Relaxed crystal structures

NaMnO4 (I41/a), no spin, relaxed in r2SCAN:
{"group": "I4_1/a", "origin": 2, "cell": {"a": 5.071, "c": 12.028}, "sites": [["Na", "4b", 0, 0.25, 0.625], ["Mn", "4a", 0, 0.25, 0.125], ["O", "16f", 0.1117, 0.0155, 0.2002]]}

CsMnO4 (R3m), no spin, relaxed in r2SCAN:
{"group": "R3m", "cell": {"a": 5.935, "c": 25.211}, "sites": [["Cs", "3a", 0, 0, 0], ["Cs", "3a", 0, 0, 0.8118], ["Mn", "3a", 0, 0, 0.4027], ["Mn", "3a", 0, 0, 0.2175], ["O", "3a", 0, 0, 0.4657], ["O", "3a", 0, 0, 0.1539], ["O", "9b", 0.1464, 0.8536, 0.3814], ["O", "9b", 0.8539, 0.1461, 0.2386]]}

KMnO4 (R3m), no spin, relaxed in r2SCAN:
{"group": "R3m", "cell": {"a": 5.7, "c": 21.519}, "sites": [["K", "3a", 0, 0, 0], ["K", "3a", 0, 0, 0.1936], ["Mn", "3a", 0, 0, 0.404], ["Mn", "3a", 0, 0, 0.594], ["O", "3a", 0, 0, 0.3294], ["O", "3a", 0, 0, 0.6678], ["O", "9b", 0.1525, 0.8475, 0.569], ["O", "9b", 0.1815, 0.8185, 0.0956]]}
